Relaxed structures: F-43m ZnTe(100) on I-42m Cu2ZnSiTe4(001)

2 cells of ZnTe(100) on 1 of Cu2ZnSiTe4(001), with [001] along [100]; the film is strained by −2.2% and −2.2% in the plane and +2.5% along its normal. The learned potential PET-MAD placed the film on the substrate, for up to three pairs of terminations. DFT then relaxed up to 6 Å on each side of the interface, with the rest of the substrate held and the rest of the film rigid, and the same atoms of each slab alone.

The interface (8 Cu, 4 Si, 28 Te and 16 Zn atoms), relaxed in r2SCAN+rVV10:
56
Lattice="5.952 0 0 0 5.952 0 0 0 53.76" pbc="T T F"
Cu 2.96 0.035 7.029
Te 4.754 1.608 7.165
Te 1.218 4.357 7.165
Zn 2.974 2.969 8.666
Si 5.948 5.951 8.739
Te 1.46 1.437 10.267
Te 4.487 4.514 10.264
Cu 2.976 0 11.694
Cu 0 2.976 11.694
Te 4.416 1.536 13.119
Te 1.536 4.416 13.119
Zn 0 0 14.655
Si 2.976 2.976 14.655
Te 1.536 1.536 16.191
Te 4.416 4.416 16.191
Cu 2.976 0 17.616
Cu 0 2.976 17.616
Te 4.512 1.44 19.042
Te 1.44 4.512 19.042
Si 0 0 20.578
Zn 2.976 2.976 20.578
Te 1.44 1.44 22.114
Te 4.512 4.512 22.114
Cu 2.976 0 23.539
Cu 0 2.976 23.539
Te 4.413 1.543 24.961
Te 1.54 4.407 24.961
Si 2.974 2.974 26.52
Zn 5.95 5.949 26.476
Te 1.488 1.538 28.031
Te 4.457 4.41 28.031
Cu 5.947 2.973 29.519
Zn 2.971 5.949 29.652
Te 4.529 1.508 31.018
Te 1.415 4.436 31.019
Zn 2.971 2.971 32.546
Zn 5.947 5.947 32.61
Te 1.494 1.493 34.133
Te 4.449 4.449 34.133
Zn 5.947 2.972 35.688
Zn 2.971 5.947 35.688
Te 4.459 1.484 37.248
Te 1.483 4.46 37.248
Zn 2.971 2.972 38.808
Zn 5.947 5.947 38.808
Te 1.483 1.484 40.368
Te 4.459 4.46 40.368
Zn 5.947 2.972 41.928
Zn 2.971 5.947 41.928
Te 4.471 1.495 43.487
Te 1.473 4.447 43.487
Zn 2.97 2.97 45.063
Zn 5.949 5.947 45.061
Te 1.703 1.262 46.687
Zn 5.943 2.975 46.731
Te 4.232 4.688 46.681

The strained slab of F-43m ZnTe(100) alone (12 Te and 12 Zn atoms), relaxed in r2SCAN+rVV10:
24
Lattice="5.952 0 0 0 5.952 0 0 0 30.24" pbc="T T F"
Zn 2.967 0.001 7.195
Te 4.683 1.709 7.246
Te 1.26 4.237 7.246
Zn 2.968 2.97 8.87
Zn 5.941 5.946 8.869
Te 1.492 1.47 10.445
Te 4.446 4.469 10.446
Zn 5.945 2.97 12.003
Zn 2.969 5.946 12.003
Te 4.457 1.482 13.562
Te 1.481 4.458 13.562
Zn 2.969 2.97 15.122
Zn 5.945 5.946 15.122
Te 1.481 1.482 16.682
Te 4.457 4.458 16.682
Zn 5.945 2.97 18.242
Zn 2.969 5.946 18.242
Te 4.469 1.494 19.801
Te 1.471 4.446 19.801
Zn 2.968 2.969 21.377
Zn 5.947 5.946 21.375
Te 1.701 1.261 23.002
Zn 5.941 2.974 23.045
Te 4.23 4.687 22.995

The interface (8 Cu, 4 Si, 28 Te and 16 Zn atoms), relaxed in r2SCAN+rVV10:
56
Lattice="5.952 0 0 0 5.952 0 0 0 56" pbc="T T F"
Cu 2.96 0.035 6.536
Te 4.754 1.608 6.672
Te 1.218 4.357 6.673
Zn 2.974 2.969 8.174
Si 5.948 5.951 8.247
Te 1.46 1.437 9.774
Te 4.487 4.514 9.771
Cu 2.976 0 11.201
Cu 0 2.976 11.201
Te 4.416 1.536 12.627
Te 1.536 4.416 12.627
Zn 0 0 14.163
Si 2.976 2.976 14.163
Te 1.536 1.536 15.699
Te 4.416 4.416 15.699
Cu 2.976 0 17.124
Cu 0 2.976 17.124
Te 4.512 1.44 18.549
Te 1.44 4.512 18.549
Si 0 0 20.086
Zn 2.976 2.976 20.086
Te 1.44 1.44 21.622
Te 4.512 4.512 21.622
Cu 2.976 0 23.047
Cu 0 2.976 23.047
Te 4.432 1.532 24.466
Te 1.516 4.424 24.466
Si 2.974 2.983 25.983
Zn 0.003 5.951 26.06
Te 1.712 1.431 27.554
Te 4.287 4.493 27.552
Cu 5.684 2.628 28.4
Te 4.566 1.233 30.236
Zn 0.083 0.463 32.12
Zn 3.813 2.661 32.153
Te 1.915 1.546 33.6
Te 4.923 4.508 33.586
Zn 0.416 3.006 35.177
Zn 3.374 5.949 35.154
Te 4.873 1.504 36.719
Te 1.897 4.48 36.719
Zn 0.409 0.016 38.279
Zn 3.385 2.992 38.279
Te 1.897 1.504 39.839
Te 4.873 4.48 39.839
Zn 3.385 0.016 41.399
Zn 0.409 2.992 41.399
Te 4.873 1.504 42.959
Te 1.897 4.48 42.959
Zn 0.395 0.03 44.511
Zn 3.398 2.975 44.513
Te 1.894 1.504 46.086
Te 4.871 4.481 46.082
Zn 0.797 3.387 47.531
Zn 2.991 5.577 47.529
Te 1.89 4.484 49.474

The strained slab of F-43m ZnTe(100) alone (12 Te and 12 Zn atoms), relaxed in r2SCAN+rVV10:
24
Lattice="5.952 0 0 0 5.952 0 0 0 33.6" pbc="T T F"
Te 4.879 1.502 7.147
Zn 0.025 0.419 9.094
Zn 3.795 2.6 9.093
Te 1.909 1.509 10.555
Te 4.886 4.484 10.554
Zn 3.381 0.004 12.125
Zn 0.434 3.009 12.126
Te 4.885 1.505 13.679
Te 1.909 4.481 13.679
Zn 0.421 0.017 15.239
Zn 3.397 2.993 15.239
Te 1.909 1.505 16.798
Te 4.885 4.481 16.798
Zn 3.397 0.017 18.358
Zn 0.421 2.993 18.358
Te 4.885 1.505 19.918
Te 1.909 4.481 19.918
Zn 0.407 0.032 21.471
Zn 3.41 2.976 21.472
Te 1.906 1.505 23.045
Te 4.883 4.482 23.041
Zn 0.81 3.388 24.49
Zn 3.004 5.578 24.489
Te 1.902 4.485 26.433
